Relaxed structures: Cc Ga2Se3(010) on F-43m YNiSb(110)

2 cells of Ga2Se3(010) on 3 of YNiSb(110), with [101] along [1-1-2]; the film is strained by +0.9% and −0.6% in the plane and −0.1% along its normal. The learned potential PET-MAD placed the film on the substrate, for up to three pairs of terminations. DFT then relaxed up to 6 Å on each side of the interface, with the rest of the substrate held and the rest of the film rigid, and the same atoms of each slab alone.

The interface (32 Ga, 30 Ni, 30 Sb, 48 Se and 30 Y atoms), relaxed in r2SCAN+rVV10:
170
Lattice="4.4633 6.312 0 -8.9265 6.312 0 0 0 57.6" pbc="T T F"
Sb -6.695 6.377 6.741
Sb -2.231 6.377 6.741
Sb 2.232 6.377 6.741
Y -2.234 3.201 6.802
Y 2.229 3.201 6.802
Y -2.234 9.513 6.802
Ni -0.003 1.512 6.993
Ni -4.467 7.824 6.993
Ni -0.003 7.824 6.993
Sb -4.465 3.168 9.028
Sb -0.002 3.168 9.028
Ni -2.232 4.711 9.044
Ni 2.231 4.711 9.044
Sb -4.465 9.48 9.028
Ni -2.232 11.023 9.044
Y -4.463 6.306 9.051
Y 0.001 6.306 9.051
Y -4.463 12.618 9.051
Ni 0 1.578 11.277
Y -2.232 3.156 11.277
Y 2.232 3.156 11.277
Sb -6.695 6.312 11.277
Sb -2.232 6.312 11.277
Sb 2.232 6.312 11.277
Ni -4.463 7.89 11.277
Ni 0 7.89 11.277
Y -2.232 9.468 11.277
Y 0 0 13.509
Sb -4.463 3.156 13.509
Sb 0 3.156 13.509
Ni -6.695 4.734 13.509
Ni -2.232 4.734 13.509
Ni 2.232 4.734 13.509
Y -4.463 6.312 13.509
Y 0 6.312 13.509
Sb -4.463 9.468 13.509
Ni 0 1.578 15.741
Y -2.232 3.156 15.741
Y 2.232 3.156 15.741
Sb -6.695 6.312 15.741
Sb -2.232 6.312 15.741
Sb 2.232 6.312 15.741
Ni -4.463 7.89 15.741
Ni 0 7.89 15.741
Y -2.232 9.468 15.741
Y 0 0 17.972
Sb -4.463 3.156 17.972
Sb 0 3.156 17.972
Ni -6.695 4.734 17.972
Ni -2.232 4.734 17.972
Ni 2.232 4.734 17.972
Y -4.463 6.312 17.972
Y 0 6.312 17.972
Sb -4.463 9.468 17.972
Ni 0 1.578 20.204
Y -2.232 3.156 20.204
Y 2.232 3.156 20.204
Sb -6.695 6.312 20.204
Sb -2.232 6.312 20.204
Sb 2.232 6.312 20.204
Ni -4.463 7.89 20.204
Ni 0 7.89 20.204
Y -2.232 9.468 20.204
Sb 0.008 3.148 22.389
Ni -6.691 4.737 22.427
Ni 2.229 4.737 22.414
Ni -2.234 4.756 22.4
Y 4.458 6.304 22.445
Sb -4.475 9.463 22.418
Sb -0.005 9.469 22.407
Y -4.468 6.316 22.473
Y 0.006 6.31 22.465
Y -2.211 3.121 24.566
Y -6.713 9.433 24.609
Y -2.253 9.402 24.609
Ni 0.013 1.544 24.653
Sb -6.721 6.282 24.732
Sb -2.231 6.32 24.711
Sb 2.248 6.307 24.727
Ni 0.014 7.87 24.728
Ni -4.494 7.856 24.769
Sb -4.478 3.338 26.67
Sb 0.014 3.334 26.708
Ni -2.323 4.745 26.691
Ni 2.314 4.762 26.821
Sb -4.492 9.706 26.755
Ni -2.253 10.938 26.797
Y -0.054 0.313 27.15
Y -4.525 6.416 27.155
Y 0.06 6.415 27.171
Se -6.794 5.881 28.839
Ga -2.296 4.992 28.888
Ga 2.354 5.382 29.056
Se 2.107 7.891 29.079
Se -3.889 8.417 29.09
Se 0.028 4.767 29.813
Se 1.269 1.911 31.147
Ga -7.698 5.781 31.105
Ga -5.224 8.843 31.087
Ga -3.006 2.489 31.235
Se -3.273 4.966 31.177
Se -0.979 8.253 31.229
Se 3.413 4.954 31.277
Ga -1.027 5.87 31.609
Se -4.334 7.946 33.091
Se -2.046 1.705 33.22
Ga 0.101 2.612 33.183
Se -6.463 5.071 33.16
Ga -2.23 8.951 33.222
Se 0.362 5.078 33.393
Se -3.233 4.906 35.143
Se 3.462 4.906 35.143
Se -7.508 8.223 35.115
Se -0.813 8.223 35.115
Ga -7.763 5.779 35.187
Ga -1.068 5.779 35.187
Se -2.092 1.924 37.003
Se -4.323 8.236 37.003
Ga 0.253 2.638 37.142
Ga -4.212 5.792 37.079
Ga 2.483 5.792 37.079
Ga -1.978 8.95 37.142
Se -6.559 5.081 37.221
Se 0.136 5.081 37.221
Ga -3.297 2.621 39.034
Ga -5.529 8.933 39.034
Se 1.231 1.753 39.079
Se -3.047 5.066 39.108
Se -1.001 8.065 39.079
Se -5.279 11.377 39.108
Se -1.929 1.91 40.944
Se -4.161 8.223 40.944
Se -6.58 4.906 40.972
Se 0.114 4.906 40.972
Ga -4.416 5.779 41.016
Ga 2.279 5.779 41.016
Se 1.256 1.924 42.832
Se -0.976 8.236 42.832
Ga -7.56 5.792 42.908
Ga -0.865 5.792 42.908
Ga -3.094 2.638 42.971
Se -3.211 5.081 43.05
Se 3.483 5.081 43.05
Ga -5.326 8.95 42.971
Se -2.116 1.753 44.908
Ga 0.05 2.621 44.864
Se -6.395 5.066 44.937
Se 0.3 5.066 44.937
Se -4.348 8.065 44.908
Ga -2.182 8.933 44.864
Se -3.246 4.939 46.788
Se 3.449 4.939 46.788
Se -7.509 8.217 46.767
Se -0.814 8.217 46.767
Ga -7.76 5.761 46.863
Ga -1.065 5.761 46.863
Se -2.072 1.91 48.591
Se -4.304 8.222 48.591
Ga 0.234 2.664 48.775
Ga -4.152 5.767 48.797
Ga 2.543 5.767 48.797
Ga -1.998 8.976 48.775
Se -6.541 5.09 48.886
Se 0.154 5.09 48.886
Ga -3.479 2.947 50.242
Ga -5.711 9.259 50.242
Se -7.651 8.077 50.698
Se -0.956 8.077 50.698
Se -3.142 5.14 50.86
Se 3.553 5.14 50.86

The strained slab of Cc Ga2Se3(010) alone (32 Ga and 48 Se atoms), relaxed in r2SCAN+rVV10:
80
Lattice="4.4633 6.312 0 -8.9265 6.312 0 0 0 35.84" pbc="T T F"
Se -2.065 1.933 7.088
Se -4.295 8.246 7.088
Se -6.581 4.872 7.24
Se 0.115 4.87 7.24
Ga -4.643 6.053 7.699
Ga 2.051 6.052 7.699
Se 1.233 1.89 9.059
Se -1.002 8.199 9.059
Ga -3.073 2.567 9.153
Ga -7.62 5.777 9.164
Ga -0.925 5.775 9.163
Ga -5.301 8.879 9.154
Se -3.231 5.018 9.35
Se 3.464 5.017 9.349
Ga 0.011 2.557 11.082
Ga -2.221 8.87 11.082
Se -2.171 1.734 11.161
Se -6.438 5.011 11.173
Se 0.255 5.011 11.172
Se -4.401 8.044 11.162
Se -3.278 4.854 13.035
Se 3.417 4.854 13.035
Se -7.553 8.171 13.007
Se -0.858 8.171 13.007
Ga -7.808 5.727 13.079
Ga -1.113 5.727 13.079
Se -2.136 1.872 14.895
Se -4.368 8.184 14.895
Ga 0.208 2.586 15.034
Ga -4.257 5.74 14.971
Ga 2.438 5.74 14.971
Ga -2.023 8.898 15.034
Se -6.604 5.029 15.113
Se 0.091 5.03 15.113
Ga -3.342 2.569 16.927
Ga -5.574 8.881 16.927
Se 1.186 1.701 16.971
Se -3.092 5.014 17
Se -1.045 8.013 16.971
Se -5.324 11.326 17
Se -1.974 1.859 18.836
Se -4.205 8.171 18.836
Se -6.625 4.854 18.864
Se 0.07 4.854 18.864
Ga -4.461 5.727 18.908
Ga 2.234 5.727 18.908
Se 1.211 1.872 20.724
Se -1.021 8.184 20.724
Ga -7.604 5.74 20.8
Ga -0.91 5.74 20.8
Ga -3.139 2.586 20.864
Se -3.256 5.03 20.942
Se 3.439 5.03 20.942
Ga -5.371 8.898 20.864
Se -2.161 1.701 22.8
Ga 0.005 2.569 22.756
Se -6.439 5.014 22.829
Se 0.255 5.014 22.829
Se -4.393 8.013 22.8
Ga -2.227 8.881 22.756
Se -3.291 4.888 24.68
Se 3.404 4.888 24.68
Se -7.554 8.165 24.659
Se -0.859 8.165 24.659
Ga -7.804 5.709 24.755
Ga -1.11 5.71 24.755
Se -2.117 1.858 26.483
Se -4.349 8.17 26.483
Ga 0.189 2.613 26.667
Ga -4.196 5.715 26.689
Ga 2.499 5.715 26.689
Ga -2.042 8.925 26.667
Se -6.585 5.038 26.778
Se 0.109 5.038 26.778
Ga -3.524 2.895 28.134
Ga -5.756 9.207 28.134
Se -7.696 8.025 28.59
Se -1.001 8.025 28.59
Se -3.186 5.088 28.752
Se 3.509 5.088 28.752
